Relaxed structures: P63mc GaN(11-20) on Cmcm InPO4(011)

2 cells of GaN(11-20) on 1 of InPO4(011), with [1-100] along [100]; the film is strained by +0.8% and −3.3% in the plane and +1.2% along its normal. The learned potential PET-MAD placed the film on the substrate, for up to three pairs of terminations. DFT then relaxed up to 6 Å on each side of the interface, with the rest of the substrate held and the rest of the film rigid, and the same atoms of each slab alone.

The interface (48 Ga, 14 In, 48 N, 56 O and 14 P atoms), relaxed in r2SCAN+rVV10:
180
Lattice="5.3292 0 0 0 10.4464 0 0 0 50.4" pbc="T T F"
O 5.328 4.18 6.655
O 1.257 1.244 6.815
O 4.07 1.232 6.811
O 0.009 9.505 6.876
P 0.001 0.572 7.362
In 2.669 2.312 7.871
In 0.004 7.877 8.039
P 0.001 4.443 8.099
O 5.325 5.956 8.527
O 1.295 3.84 8.822
O 4.036 3.837 8.824
O 5.327 0.655 8.894
O 1.402 8.657 9.434
O 3.932 8.653 9.435
O 2.662 6.526 9.489
O 2.663 1.143 9.597
P 2.665 7.945 10.015
In 2.667 4.654 10.392
In 0.001 9.955 10.573
P 2.664 1.433 11.072
O 2.662 2.891 11.473
O 2.664 8.177 11.501
O 1.401 0.749 11.694
O 3.929 0.75 11.692
O 1.279 5.571 11.939
O 4.051 5.573 11.938
O 5.327 3.448 12.083
O 0 8.592 12.153
P 0 4.889 12.552
In 0 1.637 13.099
In 2.665 6.86 13.099
P 0 8.831 13.646
O 0 5.129 14.044
O 0 10.268 14.116
O 1.273 8.14 14.236
O 4.056 8.14 14.236
O 1.392 2.559 14.541
O 3.937 2.559 14.541
O 2.665 0.432 14.661
O 2.665 5.571 14.733
P 2.665 1.868 15.131
In 0 3.839 15.678
In 2.665 9.063 15.678
P 2.665 5.811 16.225
O 2.665 2.108 16.623
O 2.665 7.247 16.695
O 1.392 5.119 16.815
O 3.937 5.119 16.815
O 1.273 9.985 17.12
O 4.056 9.985 17.12
O 0 7.858 17.24
O 0 2.55 17.312
P 0 9.294 17.711
In 2.665 0.819 18.258
In 0 6.042 18.258
P 0 2.79 18.804
O 0.006 9.57 19.203
O 5.324 4.224 19.284
O 1.278 2.096 19.394
O 4.059 2.086 19.395
O 1.402 7.027 19.576
O 2.658 4.848 19.736
O 3.954 6.988 19.661
O 2.689 10.037 19.989
P 2.653 6.304 20.186
In 2.686 3.044 20.797
In 0.072 8.338 20.851
P 2.737 10.288 21.49
O 2.522 6.508 21.667
O 2.66 1.294 21.928
O 1.483 9.553 22.116
O 4.049 9.675 22.073
O 1.354 3.848 22.348
O 4.144 3.892 22.26
O 4.97 7.055 22.369
O 0.011 1.751 22.583
P 0.055 3.218 22.966
In 2.797 5.218 23.267
In 0.176 0.008 23.668
P 5.306 7.01 23.852
O 1.37 6.465 24.004
O 5.313 3.492 24.439
O 4.155 6.19 24.524
O 5.315 8.443 24.49
N 0.764 0.409 25.761
N 2.63 3.137 25.924
Ga 2.42 1.322 26.136
Ga 0.903 3.908 26.1
N 2.697 8.4 26.057
Ga 2.655 6.559 26.24
Ga 0.945 8.943 26.172
N 1.025 5.707 26.357
Ga 5.218 1.183 27.537
Ga 3.497 3.805 27.543
N 3.422 0.533 27.566
N 5.296 3.096 27.59
Ga 3.499 9.018 27.631
N 3.589 5.737 27.704
Ga 0.032 6.406 27.737
N 5.299 8.371 27.693
N 0.794 0.533 29.16
Ga 2.606 1.212 29.235
N 2.652 3.146 29.206
Ga 0.834 3.796 29.223
N 0.861 5.736 29.349
Ga 2.658 6.392 29.278
N 2.654 8.359 29.266
Ga 0.852 9.024 29.272
N 3.476 0.531 30.826
Ga 5.292 1.187 30.829
N 5.316 3.126 30.84
Ga 3.505 3.795 30.835
N 3.508 5.741 30.879
Ga 5.302 6.416 30.884
N 5.311 8.372 30.864
Ga 3.504 9.022 30.856
N 0.827 0.527 32.458
Ga 2.635 1.186 32.458
N 2.651 3.138 32.457
Ga 0.841 3.798 32.457
N 0.827 5.75 32.458
Ga 2.635 6.41 32.458
N 2.651 8.361 32.457
Ga 0.841 9.021 32.457
N 3.491 0.527 34.068
Ga 5.3 1.186 34.068
N 5.316 3.138 34.067
Ga 3.506 3.798 34.067
N 3.491 5.75 34.068
Ga 5.3 6.41 34.068
N 5.316 8.361 34.067
Ga 3.506 9.021 34.067
N 0.827 0.527 35.678
Ga 2.635 1.186 35.678
N 2.651 3.138 35.677
Ga 0.841 3.798 35.677
N 0.827 5.75 35.678
Ga 2.635 6.41 35.678
N 2.651 8.361 35.677
Ga 0.841 9.021 35.677
N 3.491 0.527 37.288
Ga 5.3 1.186 37.288
N 5.316 3.138 37.287
Ga 3.506 3.798 37.287
N 3.491 5.75 37.288
Ga 5.3 6.41 37.288
N 5.316 8.361 37.287
Ga 3.506 9.021 37.287
N 0.827 0.527 38.898
Ga 2.635 1.186 38.898
N 2.651 3.138 38.897
Ga 0.841 3.798 38.897
N 0.827 5.75 38.898
Ga 2.635 6.41 38.898
N 2.651 8.361 38.897
Ga 0.841 9.021 38.897
N 3.483 0.535 40.509
Ga 5.293 1.195 40.484
N 5.324 3.146 40.51
Ga 3.514 3.806 40.484
N 3.483 5.758 40.509
Ga 5.293 6.418 40.484
N 5.324 8.37 40.51
Ga 3.514 9.03 40.484
N 0.825 0.526 42.112
Ga 2.618 1.188 42.15
N 2.653 3.138 42.114
N 0.825 5.749 42.112
Ga 2.618 6.412 42.15
N 2.653 8.361 42.114
Ga 0.859 3.8 42.151
Ga 0.859 9.023 42.151
Ga 5.12 1.325 43.51
Ga 3.687 3.937 43.512
Ga 5.12 6.548 43.51
Ga 3.687 9.16 43.512
N 3.467 0.521 43.738
N 0.009 3.132 43.739
N 3.467 5.744 43.738
N 0.009 8.355 43.739

The strained slab of P63mc GaN(11-20) alone (48 Ga and 48 N atoms), relaxed in r2SCAN+rVV10:
96
Lattice="5.3292 0 0 0 10.4464 0 0 0 32" pbc="T T F"
N 0.806 0.511 7.138
N 2.667 3.122 7.138
N 0.806 5.734 7.138
N 2.667 8.345 7.138
Ga 2.46 1.312 7.351
Ga 1.013 3.924 7.351
Ga 2.46 6.536 7.351
Ga 1.013 9.147 7.351
Ga 5.283 1.178 8.721
Ga 3.52 3.79 8.721
Ga 5.283 6.402 8.721
Ga 3.52 9.013 8.721
N 3.49 0.515 8.76
N 5.313 3.127 8.76
N 3.49 5.739 8.76
N 5.313 8.35 8.76
N 0.816 0.526 10.367
Ga 2.627 1.186 10.385
N 2.657 3.137 10.367
Ga 0.846 3.797 10.385
N 0.816 5.749 10.367
Ga 2.627 6.409 10.385
N 2.657 8.36 10.367
Ga 0.846 9.021 10.385
N 3.49 0.52 11.979
Ga 5.297 1.182 11.974
N 5.312 3.132 11.978
Ga 3.504 3.793 11.973
N 3.49 5.744 11.979
Ga 5.297 6.405 11.974
N 5.312 8.355 11.978
Ga 3.504 9.017 11.973
N 0.824 0.523 13.582
Ga 2.633 1.182 13.582
N 2.648 3.134 13.581
Ga 0.838 3.794 13.581
N 0.824 5.746 13.582
Ga 2.633 6.406 13.582
N 2.648 8.357 13.581
Ga 0.838 9.018 13.581
N 3.489 0.523 15.192
Ga 5.297 1.182 15.192
N 5.313 3.134 15.191
Ga 3.503 3.794 15.191
N 3.489 5.746 15.192
Ga 5.297 6.406 15.192
N 5.313 8.357 15.191
Ga 3.503 9.018 15.191
N 0.824 0.523 16.802
Ga 2.633 1.182 16.802
N 2.648 3.134 16.801
Ga 0.838 3.794 16.801
N 0.824 5.746 16.802
Ga 2.633 6.406 16.802
N 2.648 8.357 16.801
Ga 0.838 9.018 16.801
N 3.489 0.523 18.412
Ga 5.297 1.182 18.412
N 5.313 3.134 18.411
Ga 3.503 3.794 18.411
N 3.489 5.746 18.412
Ga 5.297 6.406 18.412
N 5.313 8.357 18.411
Ga 3.503 9.018 18.411
N 0.824 0.523 20.022
Ga 2.633 1.182 20.022
N 2.648 3.134 20.021
Ga 0.838 3.794 20.021
N 0.824 5.746 20.022
Ga 2.633 6.406 20.022
N 2.648 8.357 20.021
Ga 0.838 9.018 20.021
N 3.48 0.531 21.633
Ga 5.291 1.191 21.608
N 5.322 3.142 21.634
Ga 3.511 3.802 21.608
N 3.48 5.754 21.633
Ga 5.291 6.414 21.608
N 5.322 8.366 21.634
Ga 3.511 9.025 21.608
N 0.822 0.522 23.237
N 2.651 3.134 23.238
N 0.822 5.745 23.237
N 2.651 8.357 23.238
Ga 2.615 1.184 23.274
Ga 0.856 3.796 23.276
Ga 2.615 6.407 23.274
Ga 0.856 9.019 23.276
Ga 5.117 1.321 24.634
Ga 3.684 3.933 24.636
Ga 5.117 6.544 24.634
Ga 3.684 9.156 24.636
N 3.465 0.517 24.862
N 0.006 3.128 24.863
N 3.465 5.74 24.862
N 0.006 8.351 24.863
